Relaxed surfaces of Sr4U2O9 (P21/c)

Miller indices refer to the conventional cell with roughly a = 8.7 Å, b = 6.2 Å, c = 20.1 Å, beta = 115.5°. A slab's termination, or an adsorbate's site, needn't be the most stable one. Unless it was free, the lattice is the bulk crystal's, which may come from another functional.

A (10-1) slab (36 O, 16 Sr and 8 U atoms, net moment 4 μB), relaxed in r2SCAN+U with the first 21 atoms held:
60
Lattice="6.2044 0 0 0 18.0718 0 0 0 24.3012" pbc="T T F"
O 4.419 1.105 9.142
O 1.24 1.661 9.193
O 1.357 14.017 9.246
O 3.437 3.575 10.559
O 3.443 15.792 10.561
Sr 2.804 5.988 10.695
Sr 5.903 8.889 10.651
Sr 2.775 12.133 10.677
O 0.25 17.375 10.658
Sr 5.906 2.959 10.816
Sr 5.877 14.885 10.834
Sr 2.8 0.058 10.86
O 3.352 9.643 10.853
O 0.34 11.226 10.95
O 0.335 5.372 10.952
O 4.342 7.286 12.317
O 4.459 13.002 12.265
O 1.317 7.841 12.369
O 4.414 0.951 12.506
O 1.049 1.691 12.456
O 1.133 13.614 12.455
Sr 3.511 0.01 6.722
O 5.955 0.566 6.748
O 2.819 2.22 6.658
Sr 0.434 2.887 6.791
O 5.003 3.932 8.112
O 4.753 16.355 8.071
O 1.819 4.486 8.163
O 1.921 16.879 8.162
O 4.878 9.968 8.428
O 2.087 10.79 8.469
U 3.175 2.982 8.583
Sr 6.148 6.023 8.62
Sr 6.174 11.924 8.59
U 3.098 9.039 8.687
U 3.052 15.084 8.695
U 0.01 17.968 8.656
O 4.291 13.534 9.121
O 4.245 7.368 9.216
O 1.459 7.857 9.194
U 3.128 8.988 12.85
Sr 3.037 2.976 12.939
U 0.075 5.99 12.938
U 6.189 11.891 12.852
U 6.182 18.026 12.876
Sr 3.163 15.161 12.992
O 5.33 16.177 13.247
O 1.713 17.103 13.22
O 4.926 4.473 13.368
O 1.906 5.046 13.431
O 4.975 10.059 13.373
O 1.859 10.693 13.476
Sr 3.545 6.081 14.78
O 5.916 6.78 14.849
O 2.838 8.373 14.82
Sr 3.397 12.208 14.751
O 5.861 12.448 14.845
Sr 0.447 14.735 14.794
Sr 0.422 9.002 14.851
O 2.669 14.288 15.144

A (10-1) slab (36 O, 16 Sr and 8 U atoms, net moment 4 μB), relaxed in r2SCAN+U with the first 16 atoms held:
60
Lattice="6.2044 0 0 0 18.0718 0 0 0 24.3012" pbc="T T F"
Sr 3.511 0.01 6.722
O 5.955 0.566 6.748
O 2.819 2.22 6.658
Sr 0.434 2.887 6.79
O 5.003 3.932 8.112
O 4.753 16.355 8.071
O 1.819 4.486 8.162
O 1.921 16.879 8.162
O 4.878 9.968 8.428
O 2.087 10.79 8.469
U 3.175 2.982 8.583
Sr 6.148 6.023 8.62
Sr 6.174 11.924 8.59
U 3.098 9.039 8.687
U 3.052 15.084 8.695
U 0.01 17.968 8.655
O 4.352 1.08 9.041
O 1.203 1.656 9.059
O 1.463 7.859 9.225
O 4.319 13.547 9.172
O 4.254 7.392 9.265
O 1.447 13.954 9.274
O 3.401 3.588 10.585
Sr 5.925 8.921 10.643
O 3.386 15.797 10.584
O 0.252 17.319 10.649
Sr 2.783 6.032 10.739
Sr 2.76 12.147 10.685
Sr 2.832 0.102 10.837
Sr 5.915 2.985 10.752
O 3.31 9.642 10.885
O 0.243 11.377 10.912
Sr 5.845 14.84 10.895
O 0.264 5.408 10.957
O 1.173 1.622 12.186
O 4.578 1.104 12.272
O 4.242 7.223 12.524
O 1.175 7.914 12.545
O 4.338 13.029 12.468
O 1.077 13.688 12.594
U 0.027 18.069 12.806
Sr 3.052 2.979 12.917
U 3.087 9.019 12.901
U 6.14 11.927 12.892
U 0.037 5.97 12.99
Sr 3.137 15.226 13.049
O 4.955 10.071 13.35
O 5.326 16.255 13.255
O 1.749 17.185 13.256
O 4.929 4.434 13.437
O 1.898 5.045 13.405
O 1.826 10.739 13.45
Sr 3.503 6.112 14.792
Sr 0.363 8.985 14.845
Sr 3.334 12.274 14.773
Sr 0.396 14.76 14.843
O 5.918 6.731 14.916
O 2.832 8.452 14.872
O 5.847 12.421 14.892
O 2.626 14.36 15.208

A (10-1) slab with OH added as an adsorbate (1 H, 37 O, 16 Sr and 8 U atoms, net moment 3 μB), relaxed in r2SCAN+U with the first 20 atoms held:
62
Lattice="6.2044 0 0 0 18.0718 0 0 0 24.3012" pbc="T T F"
O 2.669 14.288 6.658
Sr 3.545 6.081 7.021
O 5.916 6.78 6.953
O 2.838 8.373 6.982
Sr 0.422 9.002 6.95
Sr 3.397 12.208 7.05
O 5.861 12.448 6.956
Sr 0.447 14.735 7.008
O 1.859 10.693 8.325
O 4.926 4.473 8.433
O 1.906 5.046 8.37
O 4.975 10.059 8.428
O 5.33 16.177 8.554
O 1.713 17.103 8.581
Sr 3.163 15.161 8.809
Sr 3.037 2.976 8.863
U 0.075 5.99 8.864
U 6.189 11.891 8.95
U 6.182 18.026 8.926
U 3.128 8.988 8.952
O 1.213 7.91 9.329
O 1.127 13.639 9.269
O 4.524 1.041 9.444
O 4.291 7.218 9.369
O 4.394 12.989 9.392
O 1.122 1.591 9.55
Sr 2.782 0.11 10.945
O 0.303 5.404 10.888
O 3.372 9.664 10.917
O 0.284 11.343 10.934
Sr 5.893 14.825 10.908
Sr 5.928 2.976 11.072
Sr 2.82 5.963 11.091
Sr 2.801 12.118 11.131
O 3.375 3.488 11.199
Sr 5.959 8.915 11.159
O 3.427 15.818 11.22
O 0.211 17.328 11.162
O 4.297 7.412 12.51
O 1.547 7.837 12.524
O 1.492 13.902 12.537
O 4.373 13.518 12.623
O 4.324 1.016 12.823
O 1.191 1.588 12.798
U 3.127 8.98 13.142
U 3.097 15.065 13.089
U 3.169 2.962 13.226
U 6.192 17.887 13.193
Sr 6.181 6.046 13.279
O 2.081 10.67 13.295
Sr 6.196 11.948 13.27
O 4.833 9.977 13.353
O 5.039 3.909 13.585
O 1.815 4.469 13.568
O 1.898 16.791 13.679
O 4.746 16.283 13.791
Sr 0.411 2.825 14.993
Sr 3.461 0.016 15.081
O 5.955 0.482 15.1
O 2.843 2.271 15.169
O 2.941 8.257 15.224
H 3.221 8.742 16.002

A (10-1) slab with O added as an adsorbate (37 O, 16 Sr and 8 U atoms), relaxed in r2SCAN+U with the first 20 atoms held:
61
Lattice="6.2044 0 0 0 18.0718 0 0 0 24.3012" pbc="T T F"
O 2.669 14.288 6.658
Sr 3.545 6.081 7.021
O 5.916 6.78 6.953
O 2.838 8.373 6.982
Sr 0.422 9.002 6.95
Sr 3.397 12.208 7.05
O 5.861 12.448 6.956
Sr 0.447 14.735 7.008
O 1.859 10.693 8.325
O 4.926 4.473 8.433
O 1.906 5.046 8.37
O 4.975 10.059 8.428
O 5.33 16.177 8.554
O 1.713 17.103 8.581
Sr 3.163 15.161 8.809
Sr 3.037 2.976 8.863
U 0.075 5.99 8.864
U 6.189 11.891 8.95
U 6.182 18.026 8.926
U 3.128 8.988 8.952
O 1.098 13.671 9.222
O 4.34 7.131 9.279
O 1.141 7.802 9.255
O 4.523 1.058 9.426
O 4.373 12.968 9.382
O 1.122 1.614 9.523
O 0.294 5.373 10.75
Sr 2.785 0.11 10.937
O 3.311 9.581 10.854
O 0.284 11.42 10.922
Sr 5.901 14.804 10.902
Sr 5.932 2.923 11.112
O 3.396 3.483 11.168
Sr 2.875 5.982 11.205
Sr 2.837 12.065 11.225
O 3.449 15.848 11.22
O 0.217 17.343 11.154
Sr 6.026 8.985 11.303
O 4.404 7.389 12.455
O 1.546 7.706 12.453
O 1.513 13.934 12.529
O 4.388 13.555 12.631
O 4.347 1.036 12.793
O 1.201 1.592 12.778
U 3.11 15.088 13.087
U 3.179 2.96 13.202
U 3.126 8.934 13.241
O 4.84 10.072 13.217
O 1.992 10.654 13.188
U 6.202 17.889 13.196
Sr 0.003 11.97 13.335
Sr 6.19 6.124 13.395
O 5.05 3.921 13.542
O 1.813 4.468 13.485
O 1.91 16.82 13.683
O 4.761 16.31 13.806
Sr 0.418 2.847 14.975
O 3.006 8.288 15.019
Sr 3.477 0.032 15.093
O 5.963 0.513 15.094
O 2.847 2.288 15.147

A (10-1) slab with O added as an adsorbate (37 O, 16 Sr and 8 U atoms, net moment 2 μB), relaxed in r2SCAN+U with the first 20 atoms held:
61
Lattice="6.2044 0 0 0 18.0718 0 0 0 24.3012" pbc="T T F"
O 2.669 14.288 6.658
Sr 3.545 6.081 7.021
O 5.916 6.78 6.953
O 2.838 8.373 6.982
Sr 0.422 9.002 6.95
Sr 3.397 12.208 7.05
O 5.861 12.448 6.956
Sr 0.447 14.735 7.008
O 1.859 10.693 8.325
O 4.926 4.473 8.433
O 1.906 5.046 8.37
O 4.975 10.059 8.428
O 5.33 16.177 8.554
O 1.713 17.103 8.581
Sr 3.163 15.161 8.809
Sr 3.037 2.976 8.863
U 0.075 5.99 8.864
U 6.189 11.891 8.95
U 6.182 18.026 8.926
U 3.128 8.988 8.952
O 1.104 13.681 9.228
O 4.286 7.189 9.314
O 1.215 7.875 9.324
O 4.397 13.01 9.407
O 4.538 1.065 9.474
O 1.136 1.581 9.555
Sr 2.785 0.088 10.914
O 0.315 5.319 10.881
O 3.336 9.597 10.911
O 0.284 11.425 10.93
Sr 5.891 14.761 10.897
Sr 5.928 2.989 11.01
Sr 2.81 6.091 11.058
Sr 5.982 8.95 11.225
Sr 2.833 12.03 11.206
O 3.447 15.853 11.232
O 0.216 17.345 11.19
O 3.339 3.452 11.277
O 4.352 7.349 12.45
O 1.52 7.742 12.472
O 1.508 13.955 12.532
O 4.387 13.561 12.649
O 4.265 1.079 12.849
O 1.214 1.63 12.809
U 3.104 15.068 13.082
U 3.145 2.921 13.218
U 3.133 8.945 13.236
O 2.076 10.736 13.244
U 0.005 17.885 13.199
Sr 6.172 6.121 13.255
O 4.905 9.992 13.264
Sr 0.016 11.898 13.34
O 4.972 3.845 13.588
O 1.815 4.355 13.605
O 1.895 16.836 13.698
O 4.763 16.351 13.806
Sr 0.372 2.838 15.014
O 3.004 8.299 15.012
O 5.956 0.517 15.098
O 2.861 2.272 15.123
Sr 3.48 18.047 15.106

A (10-1) slab with O2H added as an adsorbate (1 H, 38 O, 16 Sr and 8 U atoms, net moment 1 μB), relaxed in r2SCAN+U with the first 20 atoms held:
63
Lattice="6.2044 0 0 0 18.0718 0 0 0 24.3012" pbc="T T F"
O 2.669 14.288 6.658
Sr 3.545 6.081 7.021
O 5.916 6.78 6.953
O 2.838 8.373 6.982
Sr 0.422 9.002 6.95
Sr 3.397 12.208 7.05
O 5.861 12.448 6.956
Sr 0.447 14.735 7.008
O 1.859 10.693 8.325
O 4.926 4.473 8.433
O 1.906 5.046 8.37
O 4.975 10.059 8.428
O 5.33 16.177 8.554
O 1.713 17.103 8.581
Sr 3.163 15.161 8.809
Sr 3.037 2.976 8.863
U 0.075 5.99 8.864
U 6.189 11.891 8.95
U 6.182 18.026 8.926
U 3.128 8.988 8.952
O 1.217 7.91 9.327
O 1.125 13.641 9.268
O 4.522 1.041 9.441
O 4.287 7.218 9.363
O 4.392 12.986 9.391
O 1.121 1.592 9.549
Sr 2.783 0.111 10.946
O 0.3 5.406 10.888
O 3.363 9.653 10.932
O 0.284 11.349 10.933
Sr 5.889 14.825 10.909
Sr 5.927 2.973 11.075
Sr 2.818 5.96 11.088
Sr 2.799 12.116 11.135
O 3.373 3.49 11.199
Sr 5.978 8.919 11.17
O 3.42 15.815 11.22
O 0.21 17.329 11.165
O 4.305 7.409 12.493
O 1.553 7.833 12.54
O 1.492 13.899 12.541
O 4.369 13.517 12.621
O 4.321 1.014 12.827
O 1.19 1.59 12.801
U 3.145 8.97 13.143
U 3.096 15.065 13.091
U 3.168 2.96 13.228
U 6.191 17.889 13.199
Sr 6.18 6.044 13.283
O 4.865 9.953 13.318
O 2.044 10.632 13.293
Sr 6.184 11.944 13.271
O 5.038 3.908 13.585
O 1.814 4.469 13.572
O 1.899 16.791 13.681
O 4.744 16.281 13.795
Sr 0.41 2.828 15.001
Sr 3.458 0.011 15.089
O 5.956 0.484 15.104
O 2.844 2.267 15.168
O 3.073 7.976 15.203
O 3.163 9.3 15.824
H 2.247 9.435 16.102

A (10-1) slab with O2H added as an adsorbate (1 H, 38 O, 16 Sr and 8 U atoms, net moment 3 μB), relaxed in r2SCAN+U with the first 20 atoms held:
63
Lattice="6.2044 0 0 0 18.0718 0 0 0 24.3012" pbc="T T F"
O 2.669 14.288 6.658
Sr 3.545 6.081 7.021
O 5.916 6.78 6.953
O 2.838 8.373 6.982
Sr 0.422 9.002 6.95
Sr 3.397 12.208 7.05
O 5.861 12.448 6.956
Sr 0.447 14.735 7.008
O 1.859 10.693 8.325
O 4.926 4.473 8.433
O 1.906 5.046 8.37
O 4.975 10.059 8.428
O 5.33 16.177 8.554
O 1.713 17.103 8.581
Sr 3.163 15.161 8.809
Sr 3.037 2.976 8.863
U 0.075 5.99 8.864
U 6.189 11.891 8.95
U 6.182 18.026 8.926
U 3.128 8.988 8.952
O 4.277 7.222 9.345
O 1.223 7.913 9.334
O 1.129 13.635 9.271
O 4.517 1.031 9.435
O 4.396 12.988 9.394
O 1.116 1.593 9.554
Sr 2.78 0.105 10.943
O 0.284 5.427 10.883
O 3.361 9.691 10.931
O 0.306 11.341 10.938
Sr 5.896 14.827 10.915
Sr 5.927 2.996 11.089
Sr 2.781 5.936 11.084
Sr 6.005 8.909 11.15
Sr 2.809 12.135 11.124
O 3.364 3.481 11.192
O 3.426 15.805 11.223
O 0.206 17.324 11.164
O 4.29 7.429 12.373
O 1.501 13.888 12.542
O 1.544 7.835 12.609
O 4.381 13.511 12.634
O 4.31 1.011 12.824
O 1.178 1.587 12.79
U 3.18 8.954 13.108
U 3.102 15.063 13.098
U 3.145 2.96 13.221
U 6.184 17.891 13.193
Sr 0.017 11.947 13.274
Sr 6.105 6.077 13.362
O 4.932 9.926 13.352
O 2.115 10.605 13.381
O 1.782 4.469 13.537
O 5.013 3.905 13.576
O 1.895 16.786 13.675
O 4.743 16.282 13.793
H 5.37 8.683 14.861
Sr 0.39 2.837 15
Sr 3.452 0.02 15.086
O 5.946 0.489 15.096
O 2.819 2.272 15.162
O 5.03 7.838 15.22
O 3.586 8.102 15.178

A (10-1) slab with OH added as an adsorbate (1 H, 37 O, 16 Sr and 8 U atoms, net moment 1 μB), relaxed in r2SCAN+U with the first 20 atoms held:
62
Lattice="6.2044 0 0 0 18.0718 0 0 0 24.3012" pbc="T T F"
O 2.669 14.288 6.658
Sr 3.545 6.081 7.021
O 5.916 6.78 6.953
O 2.838 8.373 6.982
Sr 0.422 9.002 6.95
Sr 3.397 12.208 7.05
O 5.861 12.448 6.956
Sr 0.447 14.735 7.008
O 1.859 10.693 8.325
O 4.926 4.473 8.433
O 1.906 5.046 8.37
O 4.975 10.059 8.428
O 5.33 16.177 8.554
O 1.713 17.103 8.581
Sr 3.163 15.161 8.809
Sr 3.037 2.976 8.863
U 0.075 5.99 8.864
U 6.189 11.891 8.95
U 6.182 18.026 8.926
U 3.128 8.988 8.952
O 1.221 7.911 9.346
O 1.118 13.65 9.277
O 4.281 7.214 9.36
O 4.393 12.986 9.412
O 4.524 1.053 9.453
O 1.129 1.588 9.54
Sr 2.787 0.083 10.938
O 0.319 5.353 10.872
O 3.363 9.658 10.943
O 0.283 11.394 10.95
Sr 5.893 14.838 10.918
Sr 5.887 2.944 11.029
Sr 2.84 5.983 11.107
O 0.199 17.336 11.096
O 3.372 3.516 11.244
Sr 2.789 12.119 11.172
O 3.393 15.713 11.197
Sr 6.008 8.934 11.254
O 4.333 7.387 12.561
O 1.534 7.788 12.601
O 1.497 13.978 12.608
O 4.35 1.029 12.74
O 1.166 1.634 12.748
O 4.313 13.553 12.733
U 3.145 9.014 13.113
U 3.101 15.118 13.121
U 6.198 17.938 13.113
Sr 6.185 5.942 13.211
U 3.168 2.909 13.27
O 2.058 10.715 13.307
Sr 0.004 11.963 13.334
O 4.891 10.009 13.387
O 2.025 16.9 13.378
O 4.842 16.272 13.509
O 5.02 3.858 13.688
O 1.833 4.419 13.738
Sr 0.42 2.753 15.045
O 5.953 0.404 15.056
O 2.831 2.081 15.163
Sr 3.496 17.862 15.165
O 2.958 15.241 15.418
H 3.445 14.608 15.953

A (10-1) slab with OH added as an adsorbate (1 H, 37 O, 16 Sr and 8 U atoms, net moment 3 μB), relaxed in r2SCAN+U with the first 20 atoms held:
62
Lattice="6.2044 0 0 0 18.0718 0 0 0 24.3012" pbc="T T F"
O 2.669 14.288 6.658
Sr 3.545 6.081 7.021
O 5.916 6.78 6.953
O 2.838 8.373 6.982
Sr 0.422 9.002 6.95
Sr 3.397 12.208 7.05
O 5.861 12.448 6.956
Sr 0.447 14.735 7.008
O 1.859 10.693 8.325
O 4.926 4.473 8.433
O 1.906 5.046 8.37
O 4.975 10.059 8.428
O 5.33 16.177 8.554
O 1.713 17.103 8.581
Sr 3.163 15.161 8.809
Sr 3.037 2.976 8.863
U 0.075 5.99 8.864
U 6.189 11.891 8.95
U 6.182 18.026 8.926
U 3.128 8.988 8.952
O 4.288 7.203 9.345
O 1.104 13.652 9.263
O 1.234 7.877 9.37
O 4.376 12.961 9.39
O 4.535 1.092 9.471
O 1.143 1.598 9.52
Sr 2.808 0.003 10.934
O 0.323 5.309 10.875
O 3.358 9.625 10.943
O 0.282 11.38 10.943
Sr 5.885 2.913 10.966
Sr 5.875 14.823 10.969
Sr 2.82 6.057 11.069
O 0.203 17.393 11.095
Sr 2.791 12.155 11.191
O 3.407 15.728 11.181
O 3.351 3.566 11.321
Sr 6.023 8.97 11.28
O 4.338 7.366 12.559
O 1.531 7.747 12.601
O 1.448 13.93 12.586
O 4.328 1.2 12.702
O 4.347 13.526 12.709
O 1.201 1.759 12.758
U 3.144 9.006 13.12
U 3.077 15.096 13.128
U 0.027 17.968 13.122
Sr 6.171 5.955 13.17
U 3.149 2.905 13.25
O 2.029 10.661 13.31
Sr 6.193 12.007 13.334
O 4.882 9.997 13.391
O 1.989 17.018 13.391
O 4.883 16.415 13.506
O 4.947 3.876 13.731
O 1.868 4.39 13.752
O 5.943 0.496 15.063
O 2.857 2.12 15.092
Sr 0.387 2.773 15.054
Sr 3.523 17.786 15.174
O 3.012 15.337 15.498
H 3.355 14.674 16.1

A (10-1) slab with OH added as an adsorbate (1 H, 37 O, 16 Sr and 8 U atoms, net moment 3 μB), relaxed in r2SCAN+U with the first 20 atoms held:
62
Lattice="6.2044 0 0 0 18.0718 0 0 0 24.3012" pbc="T T F"
O 2.669 14.288 6.658
Sr 3.545 6.081 7.021
O 5.916 6.78 6.953
O 2.838 8.373 6.982
Sr 0.422 9.002 6.95
Sr 3.397 12.208 7.05
O 5.861 12.448 6.956
Sr 0.447 14.735 7.008
O 1.859 10.693 8.325
O 4.926 4.473 8.433
O 1.906 5.046 8.37
O 4.975 10.059 8.428
O 5.33 16.177 8.554
O 1.713 17.103 8.581
Sr 3.163 15.161 8.809
Sr 3.037 2.976 8.863
U 0.075 5.99 8.864
U 6.189 11.891 8.95
U 6.182 18.026 8.926
U 3.128 8.988 8.952
O 1.115 13.619 9.298
O 4.522 1.066 9.445
O 4.294 7.239 9.399
O 1.231 7.916 9.355
O 4.374 12.939 9.367
O 1.126 1.609 9.51
O 0.312 5.4 10.88
Sr 2.807 0.017 10.961
Sr 5.875 2.889 11.028
O 3.365 9.669 10.976
O 0.289 11.305 10.951
Sr 5.879 14.891 11.003
Sr 2.826 5.916 11.079
Sr 2.77 12.248 11.125
O 0.206 17.378 11.077
O 3.383 3.564 11.223
Sr 5.983 8.935 11.16
O 3.383 15.672 11.175
O 4.279 7.439 12.592
O 1.549 7.857 12.618
O 1.431 13.876 12.593
O 4.374 1.12 12.687
O 4.331 13.467 12.702
O 1.177 1.708 12.751
U 3.131 9.005 13.09
U 3.077 15.093 13.145
U 0.01 17.964 13.125
Sr 6.185 5.902 13.218
U 3.167 2.924 13.255
Sr 6.169 12.053 13.293
O 4.797 9.961 13.441
O 2.034 10.562 13.401
O 1.993 16.969 13.38
O 4.884 16.343 13.478
O 5.018 3.91 13.696
O 1.865 4.509 13.692
Sr 0.423 2.763 15.043
O 5.936 0.469 15.07
O 2.836 2.122 15.141
Sr 3.501 17.846 15.156
O 3.009 15.308 15.486
H 3.478 14.709 16.071

A (10-1) slab with O added as an adsorbate (37 O, 16 Sr and 8 U atoms, net moment 2 μB), relaxed in r2SCAN+U with the first 20 atoms held:
61
Lattice="6.2044 0 0 0 18.0718 0 0 0 24.3012" pbc="T T F"
O 2.669 14.288 6.658
Sr 3.545 6.081 7.021
O 5.916 6.78 6.953
O 2.838 8.373 6.982
Sr 0.422 9.002 6.95
Sr 3.397 12.208 7.05
O 5.861 12.448 6.956
Sr 0.447 14.735 7.008
O 1.859 10.693 8.325
O 4.926 4.473 8.433
O 1.906 5.046 8.37
O 4.975 10.059 8.428
O 5.33 16.177 8.554
O 1.713 17.103 8.581
Sr 3.163 15.161 8.809
Sr 3.037 2.976 8.863
U 0.075 5.99 8.864
U 6.189 11.891 8.95
U 6.182 18.026 8.926
U 3.128 8.988 8.952
O 4.282 7.195 9.342
O 1.106 13.66 9.258
O 1.235 7.876 9.372
O 4.38 12.977 9.379
O 4.53 1.086 9.472
O 1.146 1.597 9.526
Sr 2.791 0.023 10.932
O 0.324 5.315 10.876
O 3.359 9.617 10.942
O 0.276 11.394 10.94
Sr 5.887 2.928 10.959
Sr 5.9 14.798 10.977
Sr 2.826 6.063 11.075
O 0.202 17.389 11.08
Sr 2.798 12.146 11.191
O 3.347 15.688 11.227
O 3.354 3.564 11.317
Sr 6.034 8.99 11.296
O 4.348 7.367 12.568
O 1.534 7.734 12.6
O 4.367 13.527 12.647
O 1.458 13.913 12.563
O 4.323 1.198 12.686
O 1.199 1.782 12.745
U 3.141 9.001 13.123
U 3.087 15.108 13.133
U 0.032 17.992 13.11
U 3.151 2.903 13.249
Sr 6.177 5.955 13.173
O 1.998 10.635 13.285
O 4.864 10.014 13.385
Sr 6.186 12.032 13.368
O 1.995 17.092 13.357
O 4.901 16.435 13.486
O 4.949 3.87 13.73
O 1.877 4.387 13.772
O 2.998 15.095 15.032
O 5.929 0.506 15.06
O 2.852 2.089 15.083
Sr 0.387 2.777 15.068
Sr 3.524 17.76 15.147

A (10-1) slab with O added as an adsorbate (37 O, 16 Sr and 8 U atoms, net moment 2 μB), relaxed in r2SCAN+U with the first 20 atoms held:
61
Lattice="6.2044 0 0 0 18.0718 0 0 0 24.3012" pbc="T T F"
O 2.669 14.288 6.658
Sr 3.545 6.081 7.021
O 5.916 6.78 6.953
O 2.838 8.373 6.982
Sr 0.422 9.002 6.95
Sr 3.397 12.208 7.05
O 5.861 12.448 6.956
Sr 0.447 14.735 7.008
O 1.859 10.693 8.325
O 4.926 4.473 8.433
O 1.906 5.046 8.37
O 4.975 10.059 8.428
O 5.33 16.177 8.554
O 1.713 17.103 8.581
Sr 3.163 15.161 8.809
Sr 3.037 2.976 8.863
U 0.075 5.99 8.864
U 6.189 11.891 8.95
U 6.182 18.026 8.926
U 3.128 8.988 8.952
O 1.121 13.626 9.286
O 4.519 1.066 9.446
O 4.292 7.234 9.392
O 1.23 7.916 9.357
O 4.375 12.951 9.357
O 1.13 1.608 9.515
O 0.313 5.395 10.879
O 0.281 11.32 10.946
Sr 2.788 0.055 10.971
Sr 5.871 2.897 11.018
O 3.365 9.655 10.973
Sr 5.906 14.867 10.996
Sr 2.832 5.927 11.071
Sr 2.78 12.225 11.122
O 0.201 17.374 11.064
O 3.382 3.575 11.228
Sr 5.998 8.95 11.177
O 3.331 15.648 11.227
O 4.294 7.445 12.6
O 1.562 7.84 12.614
O 4.362 13.471 12.618
O 1.446 13.86 12.551
O 4.368 1.13 12.684
O 1.173 1.735 12.739
U 3.134 9.003 13.092
U 3.086 15.098 13.139
U 0.017 17.985 13.118
Sr 6.192 5.898 13.222
U 3.168 2.934 13.265
Sr 6.167 12.087 13.325
O 4.788 9.984 13.424
O 2.013 10.547 13.36
O 1.994 17.038 13.352
O 4.895 16.368 13.47
O 5.013 3.916 13.718
O 1.865 4.507 13.727
O 2.979 14.99 15.015
O 5.932 0.479 15.07
O 2.836 2.094 15.14
Sr 0.426 2.767 15.061
Sr 3.505 17.841 15.123

A (10-1) slab with O2H added as an adsorbate (1 H, 38 O, 16 Sr and 8 U atoms, net moment 3 μB), relaxed in r2SCAN+U with the first 20 atoms held:
63
Lattice="6.2044 0 0 0 18.0718 0 0 0 24.3012" pbc="T T F"
O 2.669 14.288 6.658
Sr 3.545 6.081 7.021
O 5.916 6.78 6.953
O 2.838 8.373 6.982
Sr 0.422 9.002 6.95
Sr 3.397 12.208 7.05
O 5.861 12.448 6.956
Sr 0.447 14.735 7.008
O 1.859 10.693 8.325
O 4.926 4.473 8.433
O 1.906 5.046 8.37
O 4.975 10.059 8.428
O 5.33 16.177 8.554
O 1.713 17.103 8.581
Sr 3.163 15.161 8.809
Sr 3.037 2.976 8.863
U 0.075 5.99 8.864
U 6.189 11.891 8.95
U 6.182 18.026 8.926
U 3.128 8.988 8.952
O 1.118 13.618 9.286
O 4.522 1.066 9.448
O 4.294 7.24 9.401
O 1.231 7.917 9.356
O 4.375 12.944 9.359
O 1.127 1.61 9.513
O 0.313 5.404 10.88
O 0.286 11.304 10.949
Sr 2.807 0.026 10.965
Sr 5.88 2.888 11.033
O 3.362 9.669 10.978
Sr 5.878 14.888 10.983
Sr 2.827 5.919 11.084
Sr 2.769 12.242 11.108
O 0.207 17.376 11.086
O 3.385 3.563 11.22
Sr 5.982 8.938 11.161
O 3.391 15.695 11.181
O 1.435 13.869 12.533
O 4.28 7.448 12.599
O 1.548 7.868 12.625
O 4.374 1.117 12.698
O 4.332 13.47 12.663
O 1.184 1.7 12.755
U 3.131 9.016 13.095
U 3.075 15.08 13.138
U 0.01 17.955 13.134
Sr 6.186 5.911 13.217
U 3.169 2.929 13.252
Sr 6.171 12.081 13.29
O 4.793 9.976 13.443
O 2.033 10.571 13.415
O 1.978 16.944 13.425
O 4.862 16.351 13.513
O 5.024 3.914 13.683
O 1.87 4.519 13.677
Sr 0.428 2.771 15.037
O 5.942 0.482 15.07
O 2.843 2.143 15.144
Sr 3.512 17.874 15.158
O 3.364 15.271 15.501
O 2.053 14.621 15.679
H 2.33 13.824 16.147

A (10-1) slab with O2H added as an adsorbate (1 H, 38 O, 16 Sr and 8 U atoms, net moment 3 μB), relaxed in r2SCAN+U with the first 20 atoms held:
63
Lattice="6.2044 0 0 0 18.0718 0 0 0 24.3012" pbc="T T F"
O 2.669 14.288 6.658
Sr 3.545 6.081 7.021
O 5.916 6.78 6.953
O 2.838 8.373 6.982
Sr 0.422 9.002 6.95
Sr 3.397 12.208 7.05
O 5.861 12.448 6.956
Sr 0.447 14.735 7.008
O 1.859 10.693 8.325
O 4.926 4.473 8.433
O 1.906 5.046 8.37
O 4.975 10.059 8.428
O 5.33 16.177 8.554
O 1.713 17.103 8.581
Sr 3.163 15.161 8.809
Sr 3.037 2.976 8.863
U 0.075 5.99 8.864
U 6.189 11.891 8.95
U 6.182 18.026 8.926
U 3.128 8.988 8.952
O 1.223 7.909 9.347
O 1.119 13.648 9.261
O 4.524 1.051 9.446
O 4.281 7.215 9.361
O 4.394 12.99 9.405
O 1.128 1.588 9.539
Sr 2.788 0.083 10.938
O 0.321 5.355 10.874
O 3.357 9.652 10.946
O 0.284 11.387 10.945
Sr 5.888 14.836 10.899
Sr 5.893 2.943 11.036
Sr 2.841 5.991 11.113
O 0.205 17.336 11.108
O 3.371 3.515 11.241
Sr 2.789 12.121 11.155
O 3.411 15.751 11.208
Sr 6.008 8.937 11.258
O 1.509 13.963 12.517
O 4.334 7.395 12.57
O 1.536 7.798 12.611
O 4.358 1.027 12.734
O 4.32 13.554 12.681
O 1.178 1.621 12.75
U 3.148 9.028 13.118
U 3.097 15.097 13.117
U 6.196 17.928 13.121
Sr 6.188 5.95 13.209
U 3.172 2.91 13.263
O 2.064 10.733 13.329
Sr 0.005 11.991 13.32
O 4.892 10.023 13.383
O 1.991 16.852 13.448
O 4.8 16.281 13.559
O 5.026 3.858 13.673
O 1.835 4.421 13.728
Sr 0.427 2.76 15.038
O 5.953 0.42 15.053
O 2.841 2.092 15.161
Sr 3.505 17.877 15.167
O 3.356 15.181 15.435
O 2.094 14.448 15.569
H 2.422 13.588 15.862
